Relaxed surfaces of Pd5Se (C2/m)

Miller indices refer to the conventional cell with roughly a = 9.3 Å, b = 4.4 Å, c = 5.5 Å, beta = 122.7°. A slab's termination, or an adsorbate's site, needn't be the most stable one. Unless it was free, the lattice is the bulk crystal's, which may come from another functional.

A (111) slab (20 Pd and 4 Se atoms), relaxed in RPBE with the first 12 atoms held:
24
Lattice="5.1932 0 0 0.7982 7.056 0 0 0 23.7893" pbc="T T F"
Pd 1.387 1.764 9.792
Se 5.221 4.028 9.969
Pd 3.861 6.292 10.145
Pd 2.161 4.255 11.244
Pd 3.868 2.011 11.295
Pd 1.18 6.824 11.345
Pd 4.673 4.787 12.444
Se 3.314 7.05 12.621
Pd 1.156 2.258 12.797
Pd 4.649 0.221 13.896
Pd 1.961 5.033 13.947
Pd 3.669 2.79 13.997
Pd 4.051 5.855 7.341
Se 1.825 0.88 7.495
Pd 0.574 3.457 7.598
Pd 4.092 1.232 8.46
Pd 1.391 6.039 8.594
Pd 3.095 3.749 8.707
Pd 1.989 0.586 15.069
Pd 4.315 5.271 15.486
Pd 0.948 3.075 15.553
Pd 4.432 1.015 16.448
Se 3.262 3.227 16.416
Pd 1.6 5.697 16.546

A (111) slab (20 Pd and 4 Se atoms), relaxed in RPBE with the first 12 atoms held:
24
Lattice="5.1932 0 0 0.7982 7.056 0 0 0 23.7893" pbc="T T F"
Pd 4.051 5.855 6.091
Se 1.825 0.88 6.245
Pd 0.574 3.457 6.348
Pd 4.092 1.232 7.21
Pd 1.391 6.039 7.344
Pd 3.095 3.749 7.457
Pd 1.387 1.764 8.542
Se 5.221 4.028 8.719
Pd 3.861 6.292 8.895
Pd 3.868 2.011 10.045
Pd 2.161 4.255 9.994
Pd 1.18 6.824 10.095
Pd 4.727 4.713 11.215
Se 2.538 0.128 11.294
Pd 1.125 2.237 11.498
Pd 2.065 5.206 12.51
Pd 4.622 0.202 12.648
Pd 3.618 2.821 12.847
Pd 1.977 0.694 13.821
Pd 0.941 3.23 14.17
Pd 4.254 5.344 14.252
Pd 4.444 1.17 15.155
Se 3.167 3.35 15.214
Pd 1.565 5.781 15.174

A (111) slab (20 Pd and 4 Se atoms), relaxed in RPBE with the first 12 atoms held:
24
Lattice="5.1932 0 0 0.7982 7.056 0 0 0 23.7893" pbc="T T F"
Pd 1.6 5.697 5.993
Pd 4.432 1.015 6.092
Se 3.262 3.227 6.124
Pd 0.948 3.075 6.987
Pd 4.315 5.271 7.054
Pd 1.989 0.586 7.471
Pd 3.669 2.79 8.542
Pd 4.649 0.221 8.643
Pd 1.961 5.033 8.593
Pd 1.156 2.258 9.742
Se 3.314 7.05 9.919
Pd 4.673 4.787 10.095
Pd 3.895 2.038 11.241
Pd 1.194 6.836 11.192
Pd 2.149 4.265 11.28
Pd 3.91 6.341 12.362
Se 5.168 3.935 12.465
Pd 1.45 1.741 12.758
Pd 3.09 3.803 13.824
Pd 1.475 6.124 13.975
Pd 4.15 1.282 14.067
Pd 0.564 3.554 14.863
Se 1.917 0.924 15.068
Pd 4.125 5.899 15.158

A (111) slab with C added as an adsorbate (1 C, 40 Pd and 8 Se atoms), relaxed in RPBE with the first 24 atoms held:
49
Lattice="-4.395 7.056 0 -5.9913 -7.056 0 0 0 23.7893" pbc="T T F"
Pd -7.133 -1.201 6.091
Pd -1.94 -1.201 6.091
Se -8.562 0.88 6.245
Se -3.369 0.88 6.245
Pd -5.418 -3.599 6.348
Pd -4.62 3.457 6.348
Pd -6.294 1.232 7.21
Pd -1.101 1.232 7.21
Pd -4.601 -1.017 7.344
Pd -3.803 6.039 7.344
Pd -8.089 -3.307 7.457
Pd -2.896 -3.307 7.457
Pd -4.605 -5.292 8.542
Pd -3.806 1.764 8.542
Se -5.964 -3.028 8.719
Se -5.166 4.028 8.719
Pd -7.323 -0.764 8.895
Pd -2.13 -0.764 8.895
Pd -3.831 -2.801 9.994
Pd -6.518 2.011 10.045
Pd -1.325 2.011 10.045
Pd -3.032 4.255 9.994
Pd -10.004 -0.232 10.095
Pd -4.811 -0.232 10.095
Pd -6.498 -2.35 11.242
Se -7.78 0.177 11.208
Pd -5.706 4.684 11.179
Se -2.725 0.074 11.283
Pd -4.818 -4.803 11.515
Pd -4.07 2.252 11.547
Pd -0.576 0.325 12.531
Pd -3.914 -1.974 12.554
Pd -5.756 0.141 12.64
Pd -3.317 5.101 12.712
Pd -7.612 -4.241 12.879
Pd -6.709 2.746 12.925
Pd -3.235 0.537 13.794
Pd -8.455 0.486 13.892
Pd -5.015 -3.986 14.212
Pd -6.786 -1.829 14.24
Pd -1.521 -1.776 14.223
C -4.17 6.421 14.157
Pd -4.203 2.977 14.362
Pd -4.246 -1.502 15.249
Pd -0.689 0.895 15.201
Pd -5.999 0.963 15.192
Se -7.895 -3.827 15.306
Se -7.186 3.277 15.27
Pd -9.328 -1.611 15.634

A (111) slab with C added as an adsorbate (1 C, 40 Pd and 8 Se atoms), relaxed in RPBE with the first 24 atoms held:
49
Lattice="-4.395 7.056 0 -5.9913 -7.056 0 0 0 23.7893" pbc="T T F"
Pd -7.133 -1.201 6.091
Pd -1.94 -1.201 6.091
Se -8.562 0.88 6.245
Se -3.369 0.88 6.245
Pd -5.418 -3.599 6.348
Pd -4.62 3.457 6.348
Pd -6.294 1.232 7.21
Pd -1.101 1.232 7.21
Pd -4.601 -1.017 7.344
Pd -3.803 6.039 7.344
Pd -8.089 -3.307 7.457
Pd -2.896 -3.307 7.457
Pd -4.605 -5.292 8.542
Pd -3.806 1.764 8.542
Se -5.964 -3.028 8.719
Se -5.166 4.028 8.719
Pd -7.323 -0.764 8.895
Pd -2.13 -0.764 8.895
Pd -3.831 -2.801 9.994
Pd -6.518 2.011 10.045
Pd -1.325 2.011 10.045
Pd -3.032 4.255 9.994
Pd -10.004 -0.232 10.095
Pd -4.811 -0.232 10.095
Pd -6.445 -2.319 11.208
Pd -5.639 4.7 11.221
Se -7.848 0.119 11.265
Se -2.65 0.109 11.278
Pd -4.852 -4.816 11.483
Pd -4.072 2.194 11.506
Pd -9.103 -1.821 12.51
Pd -3.874 -1.789 12.522
Pd -0.552 0.242 12.6
Pd -7.552 -4.227 12.799
Pd -5.721 0.246 12.791
Pd -6.812 2.865 12.859
Pd -8.366 0.648 13.847
Pd -3.149 0.765 13.966
Pd -5.059 -3.868 14.1
Pd -4.308 3.312 14.08
Pd -1.68 -1.633 14.231
Pd -7.005 -1.888 14.329
C -5.904 -0.37 14.677
Pd -6.552 -6.035 15.174
Se -2.161 2.892 15.203
Se -7.334 3.571 15.258
Pd -3.599 5.715 15.256
Pd -4.345 -1.249 15.351
Pd -5.952 1.414 15.354

A (111) slab with CH3 added as an adsorbate (1 C, 3 H, 40 Pd and 8 Se atoms), relaxed in RPBE with the first 24 atoms held:
52
Lattice="-4.395 7.056 0 -5.9913 -7.056 0 0 0 23.7893" pbc="T T F"
Pd -4.392 -1.359 5.993
Pd -3.593 5.697 5.993
Se -7.922 -3.829 6.124
Pd -5.955 1.015 6.092
Pd -0.761 1.015 6.092
Se -7.124 3.227 6.124
Pd -5.044 -3.981 6.987
Pd -4.246 3.075 6.987
Pd -6.869 -1.785 7.054
Pd -1.676 -1.785 7.054
Pd -8.397 0.586 7.471
Pd -3.204 0.586 7.471
Pd -7.516 -4.266 8.542
Pd -6.718 2.79 8.542
Pd -4.03 -2.022 8.593
Pd -5.737 0.221 8.643
Pd -0.544 0.221 8.643
Pd -3.232 5.033 8.593
Pd -4.835 -4.798 9.742
Pd -4.037 2.258 9.742
Se -7.871 -0.006 9.919
Se -2.678 -0.006 9.919
Pd -6.511 -2.269 10.095
Pd -5.713 4.787 10.095
Pd -9.995 -0.224 11.183
Pd -4.795 -0.232 11.214
Pd -1.315 2.002 11.242
Pd -6.487 2.051 11.24
Pd -3.847 -2.797 11.29
Pd -3.027 4.263 11.272
Pd -7.283 -0.721 12.346
Se -6.032 -3.177 12.433
Pd -2.091 -0.713 12.41
Se -5.196 4.019 12.473
Pd -3.796 1.783 12.717
Pd -4.54 -5.321 12.761
Pd -8.087 -3.317 13.834
Pd -2.874 -3.203 13.823
Pd -3.754 6.011 13.909
Pd -4.432 -0.819 14.074
Pd -1.029 1.23 14.121
Pd -6.283 1.279 14.051
Pd -5.405 -3.429 14.815
Pd -4.615 3.422 14.949
Se -8.517 0.836 15.039
Pd -7.048 -1.179 15.105
Se -3.291 1.131 15.071
Pd -1.76 -1.265 15.32
H -5.067 4.134 17.245
C -5.698 5.035 17.177
H -2.288 -2.224 17.618
H -5.185 5.88 17.658

A (111) slab with CH3 added as an adsorbate (1 C, 3 H, 40 Pd and 8 Se atoms), relaxed in RPBE with the first 24 atoms held:
52
Lattice="-4.395 7.056 0 -5.9913 -7.056 0 0 0 23.7893" pbc="T T F"
Pd -7.133 -1.201 6.091
Pd -1.94 -1.201 6.091
Se -8.562 0.88 6.245
Se -3.369 0.88 6.245
Pd -5.418 -3.599 6.348
Pd -4.62 3.457 6.348
Pd -6.294 1.232 7.21
Pd -1.101 1.232 7.21
Pd -4.601 -1.017 7.344
Pd -3.803 6.039 7.344
Pd -8.089 -3.307 7.457
Pd -2.896 -3.307 7.457
Pd -4.605 -5.292 8.542
Pd -3.806 1.764 8.542
Se -5.964 -3.028 8.719
Se -5.166 4.028 8.719
Pd -7.323 -0.764 8.895
Pd -2.13 -0.764 8.895
Pd -3.831 -2.801 9.994
Pd -6.518 2.011 10.045
Pd -1.325 2.011 10.045
Pd -3.032 4.255 9.994
Pd -10.004 -0.232 10.095
Pd -4.811 -0.232 10.095
Pd -6.442 -2.342 11.221
Pd -5.646 4.716 11.219
Se -7.846 0.125 11.294
Se -2.65 0.141 11.303
Pd -4.87 -4.822 11.492
Pd -4.075 2.234 11.499
Pd -9.097 -1.835 12.508
Pd -3.909 -1.819 12.531
Pd -5.764 0.202 12.647
Pd -0.573 0.194 12.657
Pd -7.571 -4.234 12.837
Pd -6.77 2.817 12.822
Pd -8.415 0.719 13.832
Pd -3.219 0.709 13.85
Pd -5.051 -3.785 14.135
Pd -4.261 3.264 14.153
Pd -6.952 -1.703 14.27
Pd -1.759 -1.715 14.266
Pd -6.711 -5.858 15.153
Se -8.029 -3.72 15.202
Pd -5.942 1.191 15.156
Se -7.22 3.32 15.188
Pd -3.648 5.805 15.171
Pd -4.486 -1.193 15.25
C -4.651 -0.567 17.2
H -5.236 0.347 17.386
H -3.612 -0.424 17.524
H -5.129 -1.424 17.697

A (111) slab (40 Pd and 8 Se atoms), relaxed in RPBE with the first 24 atoms held:
48
Lattice="-4.395 7.056 0 -5.9913 -7.056 0 0 0 23.7893" pbc="T T F"
Pd -7.133 -1.201 6.091
Pd -1.94 -1.201 6.091
Se -8.562 0.88 6.245
Se -3.369 0.88 6.245
Pd -5.418 -3.599 6.348
Pd -4.62 3.457 6.348
Pd -6.294 1.232 7.21
Pd -1.101 1.232 7.21
Pd -4.601 -1.017 7.344
Pd -3.803 6.039 7.344
Pd -8.089 -3.307 7.457
Pd -2.896 -3.307 7.457
Pd -4.605 -5.292 8.542
Pd -3.806 1.764 8.542
Se -5.964 -3.028 8.719
Se -5.166 4.028 8.719
Pd -7.323 -0.764 8.895
Pd -2.13 -0.764 8.895
Pd -3.831 -2.801 9.994
Pd -6.518 2.011 10.045
Pd -1.325 2.011 10.045
Pd -3.032 4.255 9.994
Pd -10.004 -0.232 10.095
Pd -4.811 -0.232 10.095
Pd -6.462 -2.345 11.215
Pd -5.663 4.712 11.217
Se -7.847 0.135 11.294
Se -2.653 0.127 11.296
Pd -4.866 -4.816 11.5
Pd -4.066 2.236 11.497
Pd -9.124 -1.865 12.514
Pd -3.933 -1.871 12.516
Pd -5.761 0.196 12.643
Pd -0.567 0.198 12.645
Pd -7.564 -4.244 12.853
Pd -6.764 2.811 12.854
Pd -8.406 0.672 13.814
Pd -3.215 0.675 13.814
Pd -5.048 -3.851 14.182
Pd -6.913 -1.726 14.243
Pd -1.719 -1.721 14.246
Pd -4.247 3.21 14.176
Se -8.011 -3.713 15.22
Pd -4.405 -1.301 15.183
Pd -0.751 1.148 15.158
Pd -5.942 1.153 15.155
Se -7.213 3.348 15.219
Pd -3.607 5.755 15.185

A (111) slab (30 Pd and 6 Se atoms), relaxed in RPBE with the first 12 atoms held:
36
Lattice="5.1932 0 0 1.5963 14.112 0 0 0 21.1372" pbc="T T F"
Pd 1.387 1.764 9.792
Pd 2.185 8.82 9.792
Se 5.221 4.028 9.969
Se 6.019 11.084 9.969
Pd 3.861 6.292 10.145
Pd 4.659 13.348 10.145
Pd 2.161 4.255 11.244
Pd 2.959 11.31 11.244
Pd 3.868 2.011 11.295
Pd 1.18 6.824 11.345
Pd 4.666 9.067 11.295
Pd 1.979 13.88 11.345
Pd 4.083 5.887 7.348
Pd 4.881 12.943 7.348
Se 1.866 0.92 7.499
Se 2.664 7.976 7.499
Pd 0.57 3.507 7.618
Pd 1.368 10.563 7.618
Pd 4.088 1.258 8.522
Pd 4.886 8.314 8.522
Pd 1.418 6.097 8.614
Pd 2.216 13.153 8.614
Pd 3.092 3.784 8.7
Pd 3.89 10.84 8.7
Pd 4.712 4.624 12.441
Pd 5.51 11.68 12.441
Pd 1.031 2.234 12.816
Pd 1.83 9.29 12.816
Pd 2.87 0.053 12.886
Pd 3.668 7.109 12.886
Se 5.175 0.192 13.76
Pd 1.978 5.056 13.796
Se 5.973 7.248 13.76
Pd 2.776 12.112 13.796
Pd 3.501 2.68 13.893
Pd 4.299 9.735 13.893

A (111) slab (30 Pd and 6 Se atoms), relaxed in RPBE with the first 18 atoms held:
36
Lattice="5.1932 0 0 1.5963 14.112 0 0 0 21.1372" pbc="T T F"
Pd 3.501 2.68 5.995
Pd 4.299 9.735 5.995
Se 5.175 0.192 6.127
Pd 1.978 5.056 6.091
Se 5.973 7.248 6.127
Pd 2.776 12.112 6.091
Pd 2.87 0.053 7.002
Pd 3.668 7.109 7.002
Pd 1.031 2.234 7.071
Pd 1.83 9.29 7.071
Pd 4.712 4.624 7.447
Pd 5.51 11.68 7.447
Pd 1.18 6.824 8.542
Pd 1.979 13.88 8.542
Pd 3.868 2.011 8.593
Pd 2.161 4.255 8.643
Pd 4.666 9.067 8.593
Pd 2.959 11.31 8.643
Pd 3.911 6.244 9.743
Pd 4.709 13.299 9.743
Se 5.152 3.99 9.853
Se 5.95 11.046 9.853
Pd 1.488 1.705 10.063
Pd 2.286 8.761 10.063
Pd 3.081 3.754 11.203
Pd 3.879 10.81 11.203
Pd 4.159 1.234 11.345
Pd 1.474 6.091 11.28
Pd 4.957 8.29 11.345
Pd 2.272 13.146 11.28
Pd 0.559 3.499 12.201
Pd 1.357 10.555 12.201
Se 1.934 0.908 12.368
Se 2.732 7.964 12.368
Pd 4.127 5.865 12.526
Pd 4.926 12.921 12.526

A (111) slab with O added as an adsorbate (1 O, 30 Pd and 6 Se atoms), relaxed in RPBE with the first 18 atoms held:
37
Lattice="5.1932 0 0 1.5963 14.112 0 0 0 21.1372" pbc="T T F"
Pd 4.083 5.887 6.098
Pd 4.881 12.943 6.098
Se 1.866 0.92 6.249
Se 2.664 7.976 6.249
Pd 0.57 3.507 6.368
Pd 1.368 10.563 6.368
Pd 4.088 1.258 7.272
Pd 4.886 8.314 7.272
Pd 3.092 3.784 7.45
Pd 1.418 6.097 7.364
Pd 3.89 10.84 7.45
Pd 2.216 13.153 7.364
Pd 1.387 1.764 8.542
Pd 2.185 8.82 8.542
Se 5.221 4.028 8.719
Se 6.019 11.084 8.719
Pd 3.861 6.292 8.895
Pd 4.659 13.348 8.895
Pd 3.931 2.18 9.859
Pd 4.704 9.212 9.902
Pd 2.157 4.293 9.996
Pd 2.913 11.407 10.02
Pd 1.12 6.86 10.197
Pd 1.9 13.951 10.225
Pd 4.715 4.684 11.185
Pd 5.499 11.718 11.347
Pd 2.879 0.228 11.465
Pd 1.919 9.301 11.491
Pd 1.035 2.341 11.565
Pd 3.634 7.138 11.563
Pd 1.945 5.13 12.537
Se 5.006 0.514 12.633
Pd 3.529 2.725 12.591
Se 5.894 7.391 12.571
Pd 2.777 12.511 12.574
Pd 4.422 9.493 12.685
O 4.401 11.436 13.098

A (111) slab with O added as an adsorbate (1 O, 30 Pd and 6 Se atoms), relaxed in RPBE with the first 18 atoms held:
37
Lattice="5.1932 0 0 1.5963 14.112 0 0 0 21.1372" pbc="T T F"
Pd 3.501 2.68 5.995
Pd 4.299 9.735 5.995
Se 5.175 0.192 6.127
Pd 1.978 5.056 6.091
Se 5.973 7.248 6.127
Pd 2.776 12.112 6.091
Pd 2.87 0.053 7.002
Pd 3.668 7.109 7.002
Pd 1.031 2.234 7.071
Pd 1.83 9.29 7.071
Pd 4.712 4.624 7.447
Pd 5.51 11.68 7.447
Pd 1.18 6.824 8.542
Pd 1.979 13.88 8.542
Pd 3.868 2.011 8.593
Pd 2.161 4.255 8.643
Pd 4.666 9.067 8.593
Pd 2.959 11.31 8.643
Pd 4.674 13.327 9.742
Se 5.122 3.976 9.823
Pd 3.909 6.257 9.753
Se 5.914 10.946 9.753
Pd 1.509 1.702 10.058
Pd 2.247 8.805 10.076
Pd 3.066 3.804 11.232
Pd 3.952 10.9 11.204
Pd 4.206 1.293 11.278
Pd 1.479 6.159 11.314
Pd 4.919 8.318 11.355
Pd 2.443 13.376 11.605
Pd 0.541 3.557 12.193
Pd 1.493 10.441 12.26
Se 2.088 1.276 12.432
Se 2.705 8.022 12.412
Pd 4.13 5.913 12.541
Pd 4.935 13.046 12.584
O 1.516 12.29 13.118

A (111) slab (30 Pd and 6 Se atoms), relaxed in RPBE with the first 18 atoms held:
36
Lattice="5.1932 0 0 1.5963 14.112 0 0 0 21.1372" pbc="T T F"
Pd 4.083 5.887 6.098
Pd 4.881 12.943 6.098
Se 1.866 0.92 6.249
Se 2.664 7.976 6.249
Pd 0.57 3.507 6.368
Pd 1.368 10.563 6.368
Pd 4.088 1.258 7.272
Pd 4.886 8.314 7.272
Pd 3.092 3.784 7.45
Pd 1.418 6.097 7.364
Pd 3.89 10.84 7.45
Pd 2.216 13.153 7.364
Pd 1.387 1.764 8.542
Pd 2.185 8.82 8.542
Se 5.221 4.028 8.719
Se 6.019 11.084 8.719
Pd 3.861 6.292 8.895
Pd 4.659 13.348 8.895
Pd 3.92 2.137 9.86
Pd 4.723 9.197 9.864
Pd 2.136 4.244 10.035
Pd 2.939 11.306 10.025
Pd 1.147 6.866 10.205
Pd 1.949 13.919 10.203
Pd 4.697 4.74 11.2
Pd 5.497 11.795 11.209
Pd 2.852 0.202 11.564
Pd 0.925 2.31 11.614
Pd 3.646 7.251 11.557
Pd 1.753 9.373 11.606
Pd 3.425 2.785 12.506
Pd 1.954 5.214 12.54
Pd 4.258 9.814 12.524
Pd 2.779 12.243 12.54
Se 5.091 0.28 12.573
Se 5.874 7.378 12.575

A (111) slab with CO added as an adsorbate (1 C, 1 O, 30 Pd and 6 Se atoms), relaxed in RPBE with the first 18 atoms held:
38
Lattice="5.1932 0 0 1.5963 14.112 0 0 0 21.1372" pbc="T T F"
Pd 4.083 5.887 6.098
Pd 4.881 12.943 6.098
Se 1.866 0.92 6.249
Se 2.664 7.976 6.249
Pd 0.57 3.507 6.368
Pd 1.368 10.563 6.368
Pd 4.088 1.258 7.272
Pd 4.886 8.314 7.272
Pd 3.092 3.784 7.45
Pd 1.418 6.097 7.364
Pd 3.89 10.84 7.45
Pd 2.216 13.153 7.364
Pd 1.387 1.764 8.542
Pd 2.185 8.82 8.542
Se 5.221 4.028 8.719
Se 6.019 11.084 8.719
Pd 3.861 6.292 8.895
Pd 4.659 13.348 8.895
Pd 3.905 2.128 9.891
Pd 4.728 9.223 9.868
Pd 2.116 4.255 10.03
Pd 2.949 11.35 9.992
Pd 1.131 6.865 10.242
Pd 1.937 13.923 10.181
Pd 4.676 4.732 11.18
Pd 5.512 11.804 11.23
Pd 3.633 7.255 11.513
Pd 2.838 0.214 11.58
Pd 0.88 2.278 11.592
Pd 1.824 9.415 11.559
Pd 2.83 12.201 12.535
Se 5.099 0.212 12.55
Pd 3.338 2.858 12.599
Pd 1.916 5.268 12.601
Se 5.814 7.54 12.588
Pd 4.335 9.773 12.564
C 2.687 4.07 14.017
O 2.711 4.112 15.193

A (111) slab with CO added as an adsorbate (1 C, 1 O, 30 Pd and 6 Se atoms), relaxed in RPBE with the first 18 atoms held:
38
Lattice="5.1932 0 0 1.5963 14.112 0 0 0 21.1372" pbc="T T F"
Pd 4.083 5.887 6.098
Pd 4.881 12.943 6.098
Se 1.866 0.92 6.249
Se 2.664 7.976 6.249
Pd 0.57 3.507 6.368
Pd 1.368 10.563 6.368
Pd 4.088 1.258 7.272
Pd 4.886 8.314 7.272
Pd 3.092 3.784 7.45
Pd 1.418 6.097 7.364
Pd 3.89 10.84 7.45
Pd 2.216 13.153 7.364
Pd 1.387 1.764 8.542
Pd 2.185 8.82 8.542
Se 5.221 4.028 8.719
Se 6.019 11.084 8.719
Pd 3.861 6.292 8.895
Pd 4.659 13.348 8.895
Pd 3.932 2.187 9.864
Pd 4.701 9.222 9.875
Pd 2.152 4.315 9.991
Pd 2.891 11.342 10.043
Pd 1.119 6.879 10.184
Pd 1.909 13.933 10.246
Pd 4.7 4.749 11.211
Pd 2.833 0.272 11.48
Pd 3.602 7.237 11.544
Pd 5.5 11.853 11.462
Pd 1.017 2.391 11.561
Pd 1.734 9.339 11.558
Pd 1.967 5.172 12.535
Se 5.849 7.343 12.549
Se 5.02 0.52 12.575
Pd 3.525 2.758 12.574
Pd 4.224 9.754 12.595
Pd 2.872 12.335 12.585
C 4.568 11.548 13.433
O 5.017 11.838 14.498

A (111) slab with CO added as an adsorbate (1 C, 1 O, 30 Pd and 6 Se atoms), relaxed in RPBE with the first 18 atoms held:
38
Lattice="5.1932 0 0 1.5963 14.112 0 0 0 21.1372" pbc="T T F"
Pd 3.501 2.68 5.995
Pd 4.299 9.735 5.995
Se 5.175 0.192 6.127
Pd 1.978 5.056 6.091
Se 5.973 7.248 6.127
Pd 2.776 12.112 6.091
Pd 2.87 0.053 7.002
Pd 3.668 7.109 7.002
Pd 1.031 2.234 7.071
Pd 1.83 9.29 7.071
Pd 4.712 4.624 7.447
Pd 5.51 11.68 7.447
Pd 1.18 6.824 8.542
Pd 1.979 13.88 8.542
Pd 3.868 2.011 8.593
Pd 2.161 4.255 8.643
Pd 4.666 9.067 8.593
Pd 2.959 11.31 8.643
Pd 3.854 6.304 9.733
Pd 4.705 13.31 9.739
Se 5.92 11.03 9.775
Pd 1.497 1.706 10.022
Se 5.245 4.226 9.971
Pd 2.21 8.846 10.103
Pd 3.14 3.728 11.163
Pd 3.908 10.81 11.212
Pd 4.176 1.198 11.326
Pd 1.411 6.042 11.272
Pd 2.332 13.132 11.252
Pd 4.901 8.275 11.382
Pd 0.628 3.37 12.227
Se 1.944 0.916 12.322
Se 2.658 7.944 12.392
Pd 1.395 10.46 12.369
Pd 4.076 5.842 12.55
Pd 5.056 12.839 12.628
C 5.959 11.605 13.911
O 6.083 11.557 15.079

A (221) slab (70 Pd and 14 Se atoms), relaxed in r2SCAN with the first 30 atoms held:
84
Lattice="5.1038 0 0 1.7717 22.4099 0 0 0 25.5752" pbc="T T F"
Pd 1.549 4.449 10.833
Pd 4.987 15.654 10.833
Se 1.894 0.062 11.174
Se 5.331 11.266 11.174
Pd 0.572 6.879 11.515
Pd 4.01 18.084 11.515
Pd 0.556 2.191 11.858
Pd 3.994 13.396 11.858
Pd 4.002 9.038 11.981
Pd 2.336 20.243 11.981
Pd 4.01 4.68 12.104
Pd 2.344 15.885 12.104
Pd 2.327 11.197 12.447
Pd 5.765 22.402 12.447
Se 2.672 6.809 12.788
Se 6.11 18.014 12.788
Pd 3.017 2.421 13.128
Pd 1.351 13.626 13.128
Pd 1.335 8.939 13.471
Pd 4.772 20.144 13.471
Pd 1.343 4.58 13.594
Pd 4.78 15.785 13.594
Pd 1.351 0.222 13.718
Pd 4.788 11.427 13.718
Pd 4.772 6.739 14.061
Pd 3.106 17.944 14.061
Se 5.117 2.352 14.401
Se 3.451 13.557 14.401
Pd 3.796 9.169 14.742
Pd 2.13 20.374 14.742
Se 3.48 15.998 7.325
Pd 4.872 0.023 7.361
Pd 3.438 2.334 7.816
Pd 3.281 6.671 7.819
Pd 2.49 13.641 7.759
Pd 1.67 17.662 7.77
Se 5.444 20.237 7.946
Se 1.968 8.848 8.049
Se 2.066 4.447 8.347
Pd 5.092 14.558 8.407
Pd 1.499 11.208 8.614
Pd 4.117 22.361 8.567
Pd 4.264 17.924 8.746
Pd 0.708 6.853 8.817
Pd 0.84 2.342 8.884
Pd 2.509 20.097 8.994
Pd 4.135 9.181 9.122
Pd 4.019 12.135 9.347
Pd 4.28 4.518 9.382
Pd 2.519 15.634 9.511
Pd 4.907 0.102 9.958
Pd 3.202 6.862 10.428
Pd 1.485 13.276 10.379
Pd 1.5 17.986 10.394
Pd 4.946 20.341 10.424
Pd 3.169 2.156 10.477
Pd 1.525 9.198 10.512
Pd 3.842 0.257 15.099
Pd 2.153 15.626 15.063
Pd 5.58 17.961 15.148
Pd 3.836 4.482 15.151
Pd 2.178 6.837 15.182
Pd 2.193 11.547 15.197
Pd 2.104 2.311 15.618
Pd 1.16 9.189 16.064
Pd 4.763 12.688 16.228
Pd 4.502 20.305 16.193
Pd 4.647 15.642 16.453
Pd 1.169 4.726 16.581
Pd 1.067 0.071 16.691
Pd 4.518 6.9 16.829
Pd 2.97 17.97 16.758
Pd 4.665 2.463 17.008
Pd 2.18 13.615 16.961
Pd 3.69 10.265 17.168
Se 1.612 20.376 17.228
Se 1.711 15.975 17.526
Se 3.339 4.586 17.63
Pd 3.573 0.08 17.76
Pd 2.009 7.161 17.806
Pd 1.188 11.182 17.816
Pd 5.501 18.152 17.757
Pd 2.138 2.391 18.215
Se 5.303 8.825 18.251

A (51-4) slab (45 Pd and 9 Se atoms), relaxed in r2SCAN with the first 18 atoms held:
54
Lattice="8.1757 0 0 0.3097 8.9082 0 0 0 26.5537" pbc="T T F"
Pd 5.845 4.92 11.811
Pd 5.53 0.132 11.968
Se 2.93 0.302 12.01
Pd 3.085 4.756 12.01
Pd 0.33 0.472 12.052
Pd 0.325 4.592 12.208
Pd 2.323 7.197 13.078
Pd 2.008 2.409 13.235
Se 7.584 2.579 13.277
Pd 4.984 2.75 13.319
Pd 7.739 7.034 13.277
Pd 4.979 6.87 13.475
Pd 6.667 0.567 14.345
Pd 3.907 0.403 14.544
Pd 6.662 4.687 14.502
Se 4.062 4.857 14.544
Pd 1.462 5.027 14.586
Pd 1.147 0.239 14.742
Se 6.072 1.279 7.762
Se 1.501 4.04 7.804
Pd 3.033 2.202 8.25
Pd 3.06 7.073 8.324
Pd 0.074 2.121 8.372
Pd 5.53 3.379 8.782
Pd 4.556 0.039 9.111
Pd 5.562 6.126 9.062
Pd 3.171 4.692 9.399
Pd 7.887 4.66 9.412
Pd 7.564 8.82 9.597
Pd 1.867 0.247 9.729
Pd 1.36 6.612 10.531
Pd 1.43 2.781 10.597
Pd 4.043 2.271 10.839
Se 7.17 6.739 10.779
Pd 3.997 7.118 10.907
Pd 6.827 2.435 10.954
Pd 0.165 2.724 15.6
Pd 3.305 6.949 15.646
Pd 2.949 2.888 15.715
Se 8.308 7.328 15.774
Pd 5.562 2.378 15.957
Pd 5.942 7.455 16.022
Pd 5.126 4.912 16.825
Pd 7.914 5.248 16.956
Pd 7.28 0.499 17.142
Pd 3.821 0.467 17.155
Pd 2.436 5.12 17.443
Pd 1.74 7.941 17.492
Pd 1.462 1.78 17.772
Pd 6.919 3.038 18.182
Pd 4.242 6.994 18.229
Pd 3.959 2.957 18.304
Se 5.491 1.119 18.75
Se 0.921 3.88 18.792
